Relaxed structures from a DFT study of an adlayer of Me-amd on Al/Sc-terminated Al3Sc(111)

They can include metastable forms and reference structures, such as a clean host or a free molecule. Learned potentials proposed many of the starting structures, and made any amorphous part.

A slab (Al84C32H72N16Sc28), relaxed in rev-vdW-DF2 with the first 56 atoms held:
232
Lattice="15.3199 0 0 -7.66 13.2674 0 0 0 27.5" pbc="T T F"
Sc 0 0 6
Al 7.66 0 6
Al 2.736 0.948 6
Al 10.396 0.948 6
Sc 5.471 1.895 6
Al 13.131 1.895 6
Al 0.547 2.843 6
Al 8.207 2.843 6
Al 3.283 3.791 6
Sc 10.943 3.791 6
Al -1.641 4.738 6
Al 6.019 4.738 6
Sc 1.094 5.686 6
Al 8.754 5.686 6
Al -3.83 6.634 6
Al 3.83 6.634 6
Al -1.094 7.581 6
Sc 6.566 7.581 6
Al 1.641 8.529 6
Al 9.301 8.529 6
Sc -3.283 9.477 6
Al 4.377 9.477 6
Al -0.547 10.424 6
Al 7.113 10.424 6
Al -5.471 11.372 6
Sc 2.189 11.372 6
Al -2.736 12.32 6
Al 4.924 12.32 6
Al 6.019 0.316 8.364
Al 13.678 0.316 8.364
Al 1.094 1.264 8.364
Sc 8.754 1.264 8.364
Al 3.83 2.211 8.364
Al 11.49 2.211 8.364
Sc -1.094 3.159 8.364
Al 6.566 3.159 8.364
Al 1.641 4.107 8.364
Al 9.301 4.107 8.364
Sc 4.377 5.054 8.364
Al 12.037 5.054 8.364
Al -0.547 6.002 8.364
Al 7.113 6.002 8.364
Al 2.189 6.95 8.364
Sc 9.848 6.95 8.364
Al -2.736 7.897 8.364
Al 4.924 7.897 8.364
Sc 0 8.845 8.364
Al 7.66 8.845 8.364
Al -4.924 9.793 8.364
Al 2.736 9.793 8.364
Al -2.189 10.74 8.364
Sc 5.471 10.74 8.364
Al 0.547 11.688 8.364
Al 8.207 11.688 8.364
Sc -4.377 12.636 8.364
Al 3.283 12.636 8.364
Al -0.553 1.607 10.691
Al 7.121 1.56 10.734
Sc 7.672 4.419 10.729
Sc -2.197 6.34 10.718
Al 5.489 6.295 10.738
Al 8.207 7.271 10.709
Al -4.401 8.23 10.704
Al 6.022 9.147 10.746
Al 1.075 10.108 10.651
Sc 8.733 10.125 10.73
Al -3.852 11.067 10.726
Al 3.839 11.067 10.669
Al -6.019 12.997 10.725
Al 1.602 12.992 10.691
Al 4.339 0.633 10.801
Sc 2.162 2.57 10.787
Al 9.887 2.551 10.768
Al 4.93 3.462 10.766
Al 12.562 3.499 10.769
Al 0.022 4.454 10.782
Al 0.549 7.273 10.767
Al -1.634 9.169 10.758
Al 6.529 11.979 10.781
Sc 12.027 0.626 10.856
Al 2.739 5.387 10.912
Al 10.398 5.374 10.861
Sc 3.319 8.229 10.876
Sc -1.142 11.986 10.916
Sc 2.199 11.409 12.896
Sc 15.264 0.019 13.041
Al 13.272 2.047 12.982
Al 8.286 2.736 12.952
Al -1.52 4.706 12.979
Al -1.069 7.651 13.024
Al 9.29 8.43 13.016
Al 1.475 8.73 12.973
Al -5.453 11.425 12.987
Al 2.683 0.951 13.112
Al 6.007 4.703 13.096
Al 8.78 5.727 13.133
Al -3.852 6.705 13.066
Al 0.144 13.255 13.096
Sc 5.566 1.812 13.209
Al 3.894 6.579 13.168
Sc 6.545 7.535 13.15
Sc -3.308 9.503 13.16
Al 7.183 10.313 13.218
Al 4.93 12.222 13.159
Al 3.388 3.743 13.299
Al 4.454 9.587 13.357
Sc 11.012 3.837 13.524
Sc 1.113 5.748 13.515
Al -2.958 12.322 13.457
Al 10.291 0.932 13.593
Al 0.503 2.845 13.637
Al -0.54 10.451 13.555
H 12.492 0.99 14.941
N 6.201 12.698 14.914
N 9.436 5.126 14.99
N 11.536 6.062 14.975
N 2.94 6.403 14.956
H 2.841 8.497 15.127
H 7.616 4.148 15.186
N 7.452 10.767 15.156
N 3.381 4.16 15.273
H -1.734 5.821 15.269
N 6.044 7.858 15.335
N 4.585 9.62 15.345
N 5.983 1.117 15.365
H 7.614 6.53 15.385
H -2.294 7.483 15.424
H 1.302 7.678 15.378
N -2.98 9.532 15.433
H 3.469 11.357 15.406
N -3.231 12.704 15.413
H 7.851 1.992 15.499
H -4.803 8.526 15.521
H 8.586 9.056 15.457
N -0.78 10.274 15.512
H -4.822 11.386 15.474
H 0.76 0.837 15.571
N 10.143 1.129 15.605
N 0.668 2.917 15.643
C 2.387 7.608 15.568
H 1.264 10.527 15.636
H 1.242 12.741 15.643
C 13.108 0.431 15.651
H 3.525 2.132 15.66
N 11.494 3.001 15.661
H -1.96 3.928 15.661
C 10.478 5.652 15.673
C -2.556 6.443 15.651
C 6.881 11.823 15.701
C 8.482 4.394 15.813
C 3.274 5.368 15.781
N 0.443 5.223 15.903
C 5.296 8.708 16.021
C 8.201 9.9 16.043
C 5.179 0.32 16.067
H 13.752 1.163 16.146
C 6.956 1.875 16.119
C 6.835 6.899 16.066
C -1.899 9.871 16.133
C 3.863 10.605 16.112
C -4.337 12.113 16.137
C 3.705 3.079 16.185
H 8.937 3.466 16.183
C -4.067 8.955 16.214
C 9.516 0.052 16.347
C 0.807 1.641 16.323
C 10.83 2.038 16.302
H -0.257 7.163 16.315
C 0.42 10.388 16.323
H 6.591 2.886 16.38
C 12.636 3.54 16.389
C 0.532 4.004 16.425
H 6.246 6.024 16.397
H -5.095 12.867 16.416
H 4.77 13.242 16.39
H 4.761 3.109 16.491
H 9.041 10.432 16.505
H 8.115 4.96 16.679
H -2.598 6.306 16.734
H 2.522 7.661 16.658
H 3.017 10.181 16.686
H 1.779 1.527 16.837
H 4.506 11.144 16.833
H 2.597 12.642 16.808
C 0.079 6.271 16.859
H 7.361 7.327 16.944
H -3.723 8.153 16.882
H 0.622 9.475 16.915
H 7.584 9.491 16.858
H -4.582 9.687 16.852
H 13.161 2.761 16.965
H 0.401 11.245 17.022
H 7.261 1.387 17.056
H 0.026 1.467 17.079
H 3.088 3.11 17.096
H 12.39 4.345 17.101
H -4.018 11.594 17.056
H 8.858 0.399 17.159
C 3.602 5.58 17.237
C 10.357 5.769 17.173
C 7.06 12.061 17.186
H 9.47 6.384 17.401
H 8.126 12.242 17.4
H 4.495 4.996 17.504
H -0.744 5.97 17.529
H 0.918 6.586 17.509
H 3.803 6.625 17.469
C 5.203 8.691 17.535
C 5.036 0.425 17.575
H 10.199 4.787 17.639
H 11.216 6.245 17.648
C -1.888 9.753 17.645
H 6.487 12.909 17.565
H 3.972 0.503 17.843
C 10.868 1.925 17.814
H 6.782 11.171 17.767
C 0.47 3.795 17.934
H 2.787 5.232 17.89
H 4.151 8.744 17.856
H 5.546 1.298 17.992
H 5.656 7.798 17.976
H -1.549 8.747 17.957
H 5.692 9.569 17.985
H 11.371 1 18.146
H -2.886 9.904 18.073
H -1.205 10.479 18.102
H -2.236 12.79 18.075
H 9.841 1.878 18.208
H -0.538 3.47 18.246
H 11.373 2.776 18.282
H 1.168 3.014 18.259
H 0.704 4.706 18.493

A slab (Al84C32H72N16Sc28), relaxed in rev-vdW-DF2 with the first 56 atoms held:
232
Lattice="15.3199 0 0 -7.66 13.2674 0 0 0 27.5" pbc="T T F"
Sc 0 0 6
Al 7.66 0 6
Al 2.736 0.948 6
Al 10.396 0.948 6
Sc 5.471 1.895 6
Al 13.131 1.895 6
Al 0.547 2.843 6
Al 8.207 2.843 6
Al 3.283 3.791 6
Sc 10.943 3.791 6
Al -1.641 4.738 6
Al 6.019 4.738 6
Sc 1.094 5.686 6
Al 8.754 5.686 6
Al -3.83 6.634 6
Al 3.83 6.634 6
Al -1.094 7.581 6
Sc 6.566 7.581 6
Al 1.641 8.529 6
Al 9.301 8.529 6
Sc -3.283 9.477 6
Al 4.377 9.477 6
Al -0.547 10.424 6
Al 7.113 10.424 6
Al -5.471 11.372 6
Sc 2.189 11.372 6
Al -2.736 12.32 6
Al 4.924 12.32 6
Al 6.019 0.316 8.364
Al 13.678 0.316 8.364
Al 1.094 1.264 8.364
Sc 8.754 1.264 8.364
Al 3.83 2.211 8.364
Al 11.49 2.211 8.364
Sc -1.094 3.159 8.364
Al 6.566 3.159 8.364
Al 1.641 4.107 8.364
Al 9.301 4.107 8.364
Sc 4.377 5.054 8.364
Al 12.037 5.054 8.364
Al -0.547 6.002 8.364
Al 7.113 6.002 8.364
Al 2.189 6.95 8.364
Sc 9.848 6.95 8.364
Al -2.736 7.897 8.364
Al 4.924 7.897 8.364
Sc 0 8.845 8.364
Al 7.66 8.845 8.364
Al -4.924 9.793 8.364
Al 2.736 9.793 8.364
Al -2.189 10.74 8.364
Sc 5.471 10.74 8.364
Al 0.547 11.688 8.364
Al 8.207 11.688 8.364
Sc -4.377 12.636 8.364
Al 3.283 12.636 8.364
Al 1.085 10.104 10.646
Al 7.117 1.546 10.74
Al -0.555 1.608 10.732
Sc 7.681 4.408 10.729
Sc -2.193 6.329 10.726
Al 5.501 6.293 10.736
Al 8.207 7.272 10.72
Al -4.401 8.223 10.694
Al -1.625 9.158 10.742
Al -3.867 11.072 10.716
Al 3.851 11.082 10.658
Al 6.548 12.002 10.742
Al 1.596 12.988 10.687
Al 4.336 0.635 10.805
Sc 12.02 0.649 10.764
Sc 2.168 2.576 10.781
Al 9.891 2.551 10.755
Al 4.941 3.456 10.77
Al 12.575 3.488 10.79
Al 0.033 4.455 10.781
Al 0.557 7.268 10.764
Al 6.039 9.171 10.768
Sc 8.729 10.123 10.759
Al -6.035 12.999 10.753
Al 2.748 5.39 10.912
Al 10.402 5.372 10.87
Sc 3.343 8.237 10.892
Sc -1.154 11.975 10.952
Al 8.313 2.701 12.948
Sc 2.211 11.38 12.885
Al 13.242 1.958 13.03
Al -1.505 4.665 12.98
Al -1.069 7.642 13.018
Al 9.305 8.364 13.031
Al 1.483 8.707 12.965
Al -5.468 11.433 13
Al 4.858 12.26 12.985
Al 2.678 0.964 13.106
Al 6.027 4.678 13.091
Al -3.842 6.705 13.077
Sc -3.29 9.518 13.092
Al 0.189 13.244 13.117
Sc 5.587 1.781 13.229
Al 8.778 5.689 13.151
Al 3.909 6.567 13.165
Sc 6.564 7.526 13.152
Sc 7.591 13.199 13.154
Al 3.412 3.742 13.297
Al 4.566 9.623 13.355
Sc 11.035 3.818 13.498
Sc 1.114 5.745 13.52
Al -0.506 10.448 13.546
Al -3.017 12.316 13.53
Al 10.373 0.9 13.586
Al 7.387 10.257 13.598
Al 0.505 2.828 13.663
N 9.457 5.056 14.997
N 11.519 6.075 14.988
N 2.963 6.404 14.951
H 2.903 8.503 15.122
H 7.688 3.988 15.191
H -1.743 6 15.238
N 3.437 4.171 15.269
H 1.341 7.713 15.322
N 5.97 7.74 15.35
N -2.91 9.633 15.307
N 4.677 9.626 15.331
H -4.975 9.651 15.333
N 6.911 12.625 15.284
N 6.059 1.015 15.374
H 3.634 11.405 15.359
H 12.592 0.036 15.486
H 13.812 1.309 15.532
H 7.956 1.85 15.492
H 7.576 6.457 15.499
H -2.431 7.59 15.534
C 2.419 7.621 15.546
N -0.705 10.246 15.503
N 7.751 10.497 15.549
H -5.138 11.766 15.529
N -3.29 12.735 15.476
N 10.352 1.06 15.589
N 11.663 2.962 15.588
H -1.905 4.091 15.555
H 1.012 0.922 15.658
H 3.651 2.145 15.653
N 0.728 2.987 15.665
C 10.472 5.634 15.68
C -2.605 6.521 15.681
H 1.324 10.594 15.657
H 1.418 12.701 15.705
C 8.535 4.285 15.822
C 3.296 5.374 15.782
H 8.516 8.583 15.848
C 13.601 0.282 15.857
N 0.447 5.294 15.883
C -4.152 9.261 15.948
C 6.649 6.676 16.05
H -4.299 8.172 16.009
C 5.279 8.646 16.023
C 5.229 0.266 16.104
C 7.083 1.702 16.134
H 6.06 5.741 16.058
C -1.851 9.853 16.076
C 4.013 10.664 16.082
C 7.345 11.648 16.088
C 3.846 3.099 16.159
H 9.033 3.384 16.206
C -4.45 12.273 16.221
C 11.069 1.973 16.252
C 12.782 3.577 16.288
H -0.252 7.243 16.256
C 0.483 10.377 16.327
C 9.729 0.011 16.375
C 0.933 1.74 16.385
H 4.923 3.159 16.381
C 0.56 4.085 16.426
C 8.224 9.455 16.448
H 6.743 2.694 16.488
H 2.514 7.667 16.639
H 8.131 4.842 16.68
H -2.617 6.289 16.749
H 3.161 10.292 16.683
H -5.003 13.11 16.674
H 13.419 2.823 16.775
C 0.073 6.357 16.818
H 4.694 11.203 16.766
H 2.807 12.599 16.832
H 0.738 9.446 16.868
H 13.554 0.26 16.959
H 7.406 1.143 17.023
H 1.857 1.738 16.986
H -4.266 9.668 16.963
H 9.089 9.774 17.046
H -4.191 11.567 17.025
H 0.103 1.507 17.073
H 3.299 3.115 17.114
H 12.486 4.305 17.065
H 6.947 6.922 17.088
H 0.411 11.194 17.07
H 9.107 0.397 17.197
C 10.342 5.786 17.177
H 7.453 9.137 17.162
C 3.572 5.579 17.251
H 9.379 6.273 17.397
H 4.482 5.035 17.542
H -0.76 6.068 17.48
H 3.716 6.627 17.508
H 0.904 6.675 17.476
C 5.121 8.656 17.531
C 5.251 0.337 17.62
H 11.13 6.403 17.614
C -1.925 9.638 17.575
C 7.457 11.827 17.593
H 10.334 4.809 17.684
C 11.179 1.845 17.76
H -2.481 8.72 17.814
H 4.054 8.7 17.803
C 0.495 3.89 17.937
H 2.751 5.185 17.866
H 8.435 11.454 17.927
H 7.384 12.876 17.891
H 5.355 1.371 17.978
H 5.567 7.787 18.023
H -0.934 9.562 18.033
H 5.569 9.561 17.968
H -1.544 13.041 18.01
H 11.625 0.882 18.056
H -2.45 10.475 18.065
H -3.31 13.176 18.066
H 10.171 1.87 18.204
H 11.766 2.651 18.21
H -0.458 3.419 18.231
H 6.696 11.26 18.154
H 1.29 3.215 18.28
H 0.587 4.826 18.493

A slab (Al84C36H81N18Sc28), relaxed in rev-vdW-DF2 with the first 56 atoms held:
247
Lattice="15.3199 0 0 -7.66 13.2674 0 0 0 27.5" pbc="T T F"
Sc 0 0 6
Al 7.66 0 6
Al 2.736 0.948 6
Al 10.396 0.948 6
Sc 5.471 1.895 6
Al 13.131 1.895 6
Al 0.547 2.843 6
Al 8.207 2.843 6
Al 3.283 3.791 6
Sc 10.943 3.791 6
Al -1.641 4.738 6
Al 6.019 4.738 6
Sc 1.094 5.686 6
Al 8.754 5.686 6
Al -3.83 6.634 6
Al 3.83 6.634 6
Al -1.094 7.581 6
Sc 6.566 7.581 6
Al 1.641 8.529 6
Al 9.301 8.529 6
Sc -3.283 9.477 6
Al 4.377 9.477 6
Al -0.547 10.424 6
Al 7.113 10.424 6
Al -5.471 11.372 6
Sc 2.189 11.372 6
Al -2.736 12.32 6
Al 4.924 12.32 6
Al 6.019 0.316 8.364
Al 13.678 0.316 8.364
Al 1.094 1.264 8.364
Sc 8.754 1.264 8.364
Al 3.83 2.211 8.364
Al 11.49 2.211 8.364
Sc -1.094 3.159 8.364
Al 6.566 3.159 8.364
Al 1.641 4.107 8.364
Al 9.301 4.107 8.364
Sc 4.377 5.054 8.364
Al 12.037 5.054 8.364
Al -0.547 6.002 8.364
Al 7.113 6.002 8.364
Al 2.189 6.95 8.364
Sc 9.848 6.95 8.364
Al -2.736 7.897 8.364
Al 4.924 7.897 8.364
Sc 0 8.845 8.364
Al 7.66 8.845 8.364
Al -4.924 9.793 8.364
Al 2.736 9.793 8.364
Al -2.189 10.74 8.364
Sc 5.471 10.74 8.364
Al 0.547 11.688 8.364
Al 8.207 11.688 8.364
Sc -4.377 12.636 8.364
Al 3.283 12.636 8.364
Al 4.354 0.646 10.678
Sc 12.009 0.646 10.732
Al -0.527 1.587 10.748
Al 7.11 1.566 10.674
Al 4.865 3.532 10.708
Al 8.217 7.217 10.683
Al -4.323 8.185 10.691
Al -1.667 9.149 10.701
Al 6.028 9.134 10.709
Al 1.097 10.068 10.686
Sc 8.79 10.091 10.681
Al 3.857 11.046 10.685
Al 6.553 12.001 10.689
Al -6.032 12.984 10.712
Al 1.613 12.964 10.686
Al 9.836 2.508 10.809
Al 12.561 3.486 10.797
Al 0.008 4.395 10.796
Sc 7.615 4.397 10.806
Al 2.73 5.371 10.778
Al 10.417 5.368 10.756
Al 5.445 6.331 10.772
Al 0.562 7.263 10.764
Al -3.825 11.111 10.781
Sc -1.079 12.02 10.834
Sc 3.301 8.232 11.013
Sc -2.143 6.327 11.074
Sc 2.208 2.525 11.178
Al 9.374 8.354 12.83
Al 7.091 10.413 12.849
Sc 5.447 1.927 12.91
Al -0.487 10.213 12.916
Sc 2.156 11.323 12.929
Al 13.272 1.873 13.004
Al 8.856 5.741 12.988
Al -5.496 11.41 13.007
Al 4.812 12.289 12.972
Al 8.205 2.745 13.061
Al 5.776 4.784 13.117
Sc -3.323 9.526 13.092
Al -2.763 12.386 13.133
Al 10.266 0.793 13.207
Sc 1.035 5.632 13.216
Sc 6.593 7.603 13.204
Sc 7.662 13.172 13.159
Sc 10.862 3.668 13.295
Al -1.632 4.591 13.316
Al 1.563 8.413 13.382
Al 7.682 0.076 13.62
Al 3.777 6.693 13.602
Al 11.45 6.682 13.595
Al 2.826 0.72 13.697
Al 0.565 2.758 13.671
Al 4.617 9.712 13.657
Al -1.124 7.661 13.752
Al 3.258 3.681 13.864
H 6.512 2.611 14.684
N -5.003 10.414 14.692
N -2.798 11.084 14.798
H 5.174 1.403 14.94
H 8.285 9.925 14.857
N 8.946 3.251 14.986
N 10.58 1.615 15.063
H 7.425 4.685 15.126
H -0.823 11.668 15.085
H 6.232 12.099 15.081
H 12.229 0.357 15.213
N 2.208 9.01 15.18
H 2.33 11.128 15.174
C 6.154 1.775 15.338
H 11.444 4.546 15.33
N -1.797 4.639 15.253
H 0.684 10.433 15.266
N -7.154 12.818 15.296
H 12.325 2.978 15.444
N 0.317 5.423 15.389
H 8.05 6.719 15.352
N 6.567 8.144 15.422
C 9.217 9.792 15.416
C -3.873 10.547 15.408
N 7.146 0.75 15.507
H 14.191 1.636 15.54
N 3.727 7.319 15.518
H 9.39 8.713 15.531
N 2.694 0.148 15.633
H 2.349 5.602 15.612
N -3.721 6.892 15.631
N 5.083 9.889 15.634
C 1.715 10.291 15.597
C -1.61 11.145 15.637
N 0.729 2.54 15.661
C 9.759 2.454 15.709
H 9.726 6.069 15.663
H 4.085 11.679 15.747
N 2.962 3.211 15.837
C 12.339 4.03 15.754
C 8.064 4.094 15.798
N -1.576 7.778 15.776
C 11.516 0.852 15.885
H -1.26 10.139 15.855
C 6.979 12.26 15.876
H -2.911 13.254 15.897
C -0.769 5.013 16.02
H 5.098 5.835 15.952
C 2.968 8.282 16.023
H 0.345 8.494 16.037
C 7.455 7.24 16.113
C -6.118 12.956 16.12
H 4.872 3.942 16.221
C 1.45 5.728 16.219
C 5.994 9.079 16.178
H 1.383 12.579 16.171
C -0.467 2.039 16.318
H 5.911 2.215 16.303
H 7.16 11.279 16.334
C 1.817 2.781 16.396
H 8.621 4.784 16.442
C 10.454 6.44 16.388
C -2.688 7.328 16.362
H 9.076 10.245 16.406
C 4.51 10.949 16.441
C 3.854 0.113 16.503
H 10.997 0.087 16.478
H 7.416 3.494 16.452
C 4.434 6.52 16.488
H 12.097 1.481 16.578
H 1.422 6.758 16.573
H -1.783 11.701 16.571
H 6.511 12.913 16.634
H 6.925 6.47 16.706
C -0.512 8.233 16.658
H 1.758 10.46 16.677
C 7.37 0.449 16.826
C 4.034 3.514 16.777
H 12.199 4.074 16.845
H 8.148 7.747 16.799
C -3.84 10.056 16.827
H -1.029 2.805 16.86
H -4.345 9.092 16.884
H -0.261 1.235 17.03
H 9.981 7.237 16.986
H 3.991 1.023 17.093
H 1.549 5.072 17.095
H 10.689 5.622 17.093
H 3.743 5.938 17.108
H 3.706 10.609 17.108
H 5.233 11.473 17.076
C 0.824 12.756 17.095
C 9.758 2.577 17.214
H 5.034 7.123 17.179
H -2.828 9.95 17.219
H -3.815 12.545 17.212
H 4.413 2.641 17.327
H -0.783 9.112 17.273
H -0.174 7.463 17.362
H 10.023 3.6 17.521
H 3.725 4.239 17.547
C -0.8 4.924 17.533
C 2.877 8.438 17.532
H -4.388 10.736 17.495
H 0.427 11.805 17.484
H 8.746 2.385 17.6
C 6.389 9.214 17.643
C -6.28 12.613 17.596
H 10.452 1.886 17.698
H 7.423 9.586 17.736
N 6.667 0.975 17.801
H 2.077 9.121 17.842
H -6.345 11.528 17.773
C 1.799 2.59 17.903
H -0.042 4.224 17.898
H -1.764 4.588 17.925
C -2.829 7.296 17.877
H 1.505 13.147 17.867
H -0.567 5.886 18.005
H 2.658 7.461 17.987
H 3.816 8.78 17.985
H -7.221 13.024 17.988
H 2.6 1.91 18.222
H -2.953 6.263 18.228
H -3.727 7.83 18.214
H 6.369 8.242 18.157
H 5.742 9.901 18.195
H -5.466 13.003 18.212
H 0.85 2.199 18.276
H 1.996 3.542 18.421
H -1.973 7.729 18.4
C 6.988 0.597 19.16
H -0.739 12.77 19.341
H 8.007 0.903 19.482
H 6.279 1.082 19.846

A slab (Al84C36H81N18Sc28), relaxed in rev-vdW-DF2 with the first 56 atoms held:
247
Lattice="15.3199 0 0 -7.66 13.2674 0 0 0 27.5" pbc="T T F"
Sc 0 0 6
Al 7.66 0 6
Al 2.736 0.948 6
Al 10.396 0.948 6
Sc 5.471 1.895 6
Al 13.131 1.895 6
Al 0.547 2.843 6
Al 8.207 2.843 6
Al 3.283 3.791 6
Sc 10.943 3.791 6
Al -1.641 4.738 6
Al 6.019 4.738 6
Sc 1.094 5.686 6
Al 8.754 5.686 6
Al -3.83 6.634 6
Al 3.83 6.634 6
Al -1.094 7.581 6
Sc 6.566 7.581 6
Al 1.641 8.529 6
Al 9.301 8.529 6
Sc -3.283 9.477 6
Al 4.377 9.477 6
Al -0.547 10.424 6
Al 7.113 10.424 6
Al -5.471 11.372 6
Sc 2.189 11.372 6
Al -2.736 12.32 6
Al 4.924 12.32 6
Al 6.019 0.316 8.364
Al 13.678 0.316 8.364
Al 1.094 1.264 8.364
Sc 8.754 1.264 8.364
Al 3.83 2.211 8.364
Al 11.49 2.211 8.364
Sc -1.094 3.159 8.364
Al 6.566 3.159 8.364
Al 1.641 4.107 8.364
Al 9.301 4.107 8.364
Sc 4.377 5.054 8.364
Al 12.037 5.054 8.364
Al -0.547 6.002 8.364
Al 7.113 6.002 8.364
Al 2.189 6.95 8.364
Sc 9.848 6.95 8.364
Al -2.736 7.897 8.364
Al 4.924 7.897 8.364
Sc 0 8.845 8.364
Al 7.66 8.845 8.364
Al -4.924 9.793 8.364
Al 2.736 9.793 8.364
Al -2.189 10.74 8.364
Sc 5.471 10.74 8.364
Al 0.547 11.688 8.364
Al 8.207 11.688 8.364
Sc -4.377 12.636 8.364
Al 3.283 12.636 8.364
Al -0.542 1.563 10.663
Al -0.006 4.407 10.69
Al 2.761 5.332 10.68
Al 5.474 6.311 10.714
Al 0.543 7.263 10.676
Al 8.167 7.287 10.7
Al -4.407 8.212 10.666
Al -1.618 9.153 10.748
Al 6.031 9.221 10.703
Al 1.099 10.126 10.729
Al -3.827 11.078 10.683
Al 3.807 11.098 10.693
Sc -1.071 11.98 10.72
Al 6.576 11.981 10.744
Al -5.987 12.954 10.704
Al 4.393 0.655 10.8
Al 7.118 1.562 10.815
Al 9.873 2.532 10.769
Al 12.589 3.473 10.775
Sc 7.631 4.395 10.76
Al 10.365 5.37 10.778
Sc -2.214 6.326 10.803
Sc 3.278 8.211 10.791
Al 1.655 12.955 10.771
Sc 12.041 0.619 10.896
Al 4.912 3.476 10.88
Sc 2.157 2.517 11.049
Sc 8.8 10.103 11.047
Sc 1.134 5.693 12.913
Sc -3.392 9.486 12.942
Al 4.422 9.714 12.893
Al -2.801 12.276 12.929
Sc 0.099 0.075 13.023
Al 13.393 1.982 12.981
Al 8.325 2.753 13.043
Al -1.427 4.703 13.049
Al 8.624 5.854 12.953
Al 3.935 6.513 12.971
Al 11.29 6.764 13.008
Al 1.532 8.558 13.045
Sc 6.504 7.75 13.092
Al 0.13 13.242 13.054
Al -1.117 7.622 13.154
Al 7 10.648 13.221
Sc 2.203 11.331 13.221
Al 2.836 0.843 13.325
Sc 11.028 3.872 13.317
Al -0.57 10.37 13.291
Sc 5.532 1.855 13.432
Al 3.329 3.905 13.404
Al 10.426 0.946 13.506
Al 6.083 4.847 13.61
Al 9.251 8.436 13.596
Al 4.983 12.446 13.582
Al -5.618 11.365 13.824
Al 0.593 3.005 13.881
H 1.139 0.409 14.95
H 2.116 6.095 14.938
N 1.771 8.173 14.926
H -3.054 10.628 14.889
H 0.385 6.596 14.951
H -3.979 9.048 15.004
H -2.46 6.035 15.086
N -1.475 7.858 15.097
N 3.681 1.325 15.17
N 10.377 4.962 15.191
N 6.555 8.7 15.179
H 6.101 0.314 15.347
N 12.161 3.662 15.266
C 1.397 6.846 15.335
H 4.548 8.083 15.285
N -0.815 10.078 15.268
N 2.175 10.385 15.343
H 14.716 0.618 15.412
N 6.406 2.358 15.435
N 3.503 3.629 15.364
H 8.563 5.984 15.382
H -3.574 12.564 15.35
N 10.794 1.07 15.478
H 13.577 2.168 15.453
H 4.77 9.822 15.498
C -3.797 10.047 15.491
H -0.15 12.013 15.53
N 4.915 12.834 15.543
H 9.032 2.168 15.593
N 6.245 4.633 15.602
N 8.8 8.338 15.568
C 0.439 0.873 15.698
H 8.503 4.238 15.661
H 3.874 5.655 15.692
C 5.213 8.842 15.738
N -5.026 10.769 15.654
N 0.669 2.298 15.76
C 9.11 5.136 15.82
C -1.962 6.69 15.812
H 6.33 6.679 15.784
C -1.127 8.918 15.846
C 2.076 9.137 15.797
H 6.443 11.415 15.775
C 3.521 2.445 15.928
C 11.334 4.424 15.95
H 2.143 12.375 15.943
C 3.733 0.117 15.981
H 7.667 0.748 15.995
C 6.612 1.048 15.993
C 13.264 3.09 15.962
H -1.214 3.791 15.969
H 10.584 7.365 16.012
C 7.583 8.627 16.039
C -0.742 11.271 16.08
C 11.747 0.419 16.161
C 6.459 3.446 16.185
C 9.802 1.775 16.274
C 3.506 4.784 16.252
H -1.157 6.099 16.289
H -1.748 11.691 16.262
C 6.335 5.809 16.442
H 1.344 6.679 16.415
H -3.296 9.781 16.423
C 2.347 11.39 16.377
C 5.789 12.04 16.396
H -4.921 13.128 16.361
C 9.796 7.916 16.543
H 0.688 0.302 16.6
H 2.489 4.961 16.622
H -2.705 6.962 16.576
H 4.412 0.198 16.839
H 10.214 2.635 16.814
H 5.169 8.693 16.826
H 3.366 11.389 16.785
H 9.189 5.304 16.907
C -5.392 11.058 16.943
H 6.208 0.913 17.012
H 9.32 1.114 17.017
H 13.023 2.828 17.005
C 0.524 2.924 16.964
N 0.648 4.226 17.045
H 7.25 5.847 17.047
H 6.457 12.656 17.006
H 4.178 4.63 17.102
H 5.492 5.92 17.147
H 10.249 8.753 17.092
H -0.265 11.131 17.061
H 5.222 11.385 17.086
C 2.348 8.8 17.25
H 1.659 11.255 17.229
N 8.702 11.402 17.224
H 9.368 7.237 17.294
C 3.426 2.31 17.433
C 11.496 4.716 17.436
H 2.697 7.766 17.357
C -1.144 8.747 17.353
C 7.357 8.767 17.53
H -0.636 7.813 17.631
C 11.838 0.576 17.664
H 2.814 1.444 17.706
C 6.795 3.397 17.661
H -2.761 4.845 17.68
H 10.966 5.635 17.714
H -2.173 8.666 17.741
H 3.126 9.459 17.656
H 6.71 9.626 17.737
H -3.309 11.132 17.699
H 7.776 3.865 17.841
H 4.422 2.155 17.876
H 2.98 3.197 17.889
H 6.871 7.868 17.946
H 1.459 8.924 17.886
H -0.665 9.575 17.881
H 12.879 0.537 18.006
H -0.186 1.115 18.022
H 11.404 1.519 18.009
H 6.843 2.374 18.048
H 11.116 3.906 18.081
H 8.292 8.93 18.068
C -4.34 11.051 18.058
C 0.133 2.142 18.211
H 3.64 13.026 18.175
H 6.062 3.962 18.255
C 0.488 4.855 18.334
H 0.742 5.926 18.254
C 8.383 11.701 18.605
H -0.695 2.662 18.717
H -0.552 4.809 18.727
H -4.411 10.153 18.695
H 7.296 11.847 18.708
H -4.519 11.913 18.718
H 0.964 2.11 18.934
H -6.458 12.628 18.987
H 1.138 4.438 19.133
H 8.661 10.895 19.314
